Relaxed surfaces of Bi3SiS6 (Cmc21)

Miller indices refer to the conventional cell with roughly a = 11.0 Å, b = 14.0 Å, c = 6.7 Å. A slab's termination, or an adsorbate's site, needn't be the most stable one. Unless it was free, the lattice is the bulk crystal's, which may come from another functional.

A (110) slab (12 Bi, 24 S and 4 Si atoms), relaxed in r2SCAN+rVV10:
40
Lattice="6.6705 0 0 0 8.7212 0 0 0 30.0519" pbc="T T F"
S 0.953 4.498 7.243
S 4.974 1.663 7.309
Bi 2.093 6.834 7.589
S 4.384 5.582 7.774
Bi 3.243 3.315 8.479
S 1.28 1.027 9.022
Si 5.847 1.204 9.186
Bi 0.004 5.587 9.472
S 4.999 8.186 10.093
S 5.145 2.786 10.493
S 1.82 3.95 11.218
Bi 3.08 0.812 11.414
S 1.673 7.224 11.774
Si 2.652 5.461 12.502
S 4.728 5.638 12.566
Bi 6.339 3.212 13.223
S 4.749 0.885 13.563
S 1.397 1.292 13.853
Bi 6.641 7.672 14.102
S 1.647 5.014 14.359
S 4.983 3.707 15.693
Bi 3.306 1.049 15.95
S 4.732 7.429 16.199
S 1.413 7.837 16.489
Bi 3.003 5.509 16.829
S 1.393 3.083 17.485
Si 5.987 3.261 17.55
S 5.008 1.497 18.278
Bi 6.415 7.909 18.638
S 5.155 4.772 18.833
S 1.81 5.935 19.559
S 1.664 0.535 19.959
Bi 3.34 3.134 20.58
Si 2.512 7.517 20.866
S 4.615 7.694 21.03
Bi 6.578 5.406 21.573
S 1.048 3.14 22.278
Bi 5.428 1.888 22.463
S 1.639 7.058 22.743
S 4.288 4.223 22.809

A (010) slab (12 Bi, 24 S and 4 Si atoms), relaxed in r2SCAN+rVV10:
40
Lattice="6.6705 0 0 0 10.8449 0 0 0 28.3289" pbc="T T F"
S 1.157 0 7.083
S 4.856 1.749 7.143
S 4.856 9.096 7.143
Si 5.802 0 7.891
Bi 2.822 1.511 8.714
Bi 2.822 9.334 8.714
Bi 6.438 5.422 9.635
S 5.622 0 10.02
S 4.606 3.668 10.464
S 4.606 7.177 10.464
S 1.349 3.718 10.943
S 1.349 7.127 10.943
S 1.77 0 11.525
Bi 6.3 2.069 12.013
Bi 6.3 8.776 12.013
Bi 3.281 5.422 12.154
Si 2.553 0 13.491
S 4.654 0 13.659
S 4.92 3.695 13.987
S 4.92 7.15 13.987
S 1.584 1.728 14.341
S 1.584 9.117 14.341
S 1.319 5.422 14.67
Si 5.889 5.422 14.838
Bi 6.616 0 16.175
Bi 2.965 3.354 16.316
Bi 2.965 7.491 16.316
S 5.105 5.422 16.803
S 4.684 1.705 17.386
S 4.684 9.14 17.386
S 1.271 1.754 17.865
S 1.271 9.091 17.865
S 2.286 5.422 18.309
Bi 3.103 0 18.694
Bi 6.158 3.911 19.615
Bi 6.158 6.934 19.615
Si 2.467 5.422 20.438
S 1.521 3.673 21.186
S 4.493 5.422 21.246
S 1.521 7.172 21.186

A (130) slab (18 Bi, 36 S and 6 Si atoms), relaxed in r2SCAN+rVV10 with the first 22 atoms held:
60
Lattice="6.6705 0 0 0 17.6433 0 0 0 28.0349" pbc="T T F"
S 1.561 7.115 11.637
S 4.896 5.239 12.199
Bi 6.218 17.41 12.408
S 1.791 15.248 12.513
Bi 6.629 9.484 12.791
S 4.699 11.501 13.091
S 1.251 3.851 13.382
S 4.896 2.035 13.545
Si 5.844 3.964 13.65
S 1.364 11.712 13.594
Bi 6.218 13.66 13.982
Bi 2.883 6.338 14.053
S 4.699 8.287 14.441
Si 2.508 16.035 14.385
S 1.561 0.32 14.49
S 4.586 16.147 14.653
S 1.364 8.498 14.943
Bi 3.294 10.514 15.244
S 5.126 4.75 15.522
Bi 2.883 2.589 15.627
S 1.561 14.759 15.836
S 4.896 12.883 16.398
Bi 3.354 5.686 7.697
S 4.929 15.23 8.02
S 1.898 7.715 8.305
Bi 0.387 1.925 8.787
S 5.081 3.621 8.93
S 1.268 13.865 9.177
S 1.715 4.122 9.365
S 5.019 11.961 9.395
Si 5.838 13.912 9.417
Bi 5.787 6.265 9.464
Bi 3.246 16.054 9.869
S 4.82 0.574 10.201
Si 2.581 8.372 10.244
S 1.565 10.254 10.325
S 4.669 8.545 10.429
S 1.471 0.904 10.904
Bi 3.508 2.943 11.02
Bi 2.992 12.347 11.048
S 5.083 14.764 11.315
S 1.748 5.234 16.72
Bi 6.327 7.652 16.987
Bi 0.173 17.056 17.015
S 4.806 1.452 17.131
S 1.333 11.454 17.606
S 4.9 9.745 17.71
S 1.485 1.781 17.834
Si 5.917 11.627 17.791
Bi 6.581 3.944 18.166
Si 2.503 6.087 18.618
S 1.684 8.038 18.64
Bi 2.452 13.733 18.571
S 5.05 15.877 18.67
S 4.604 6.134 18.858
S 1.745 16.377 19.105
Bi 3.723 0.43 19.248
S 5.233 12.284 19.73
S 1.594 4.768 20.014
Bi 0.018 14.312 20.338
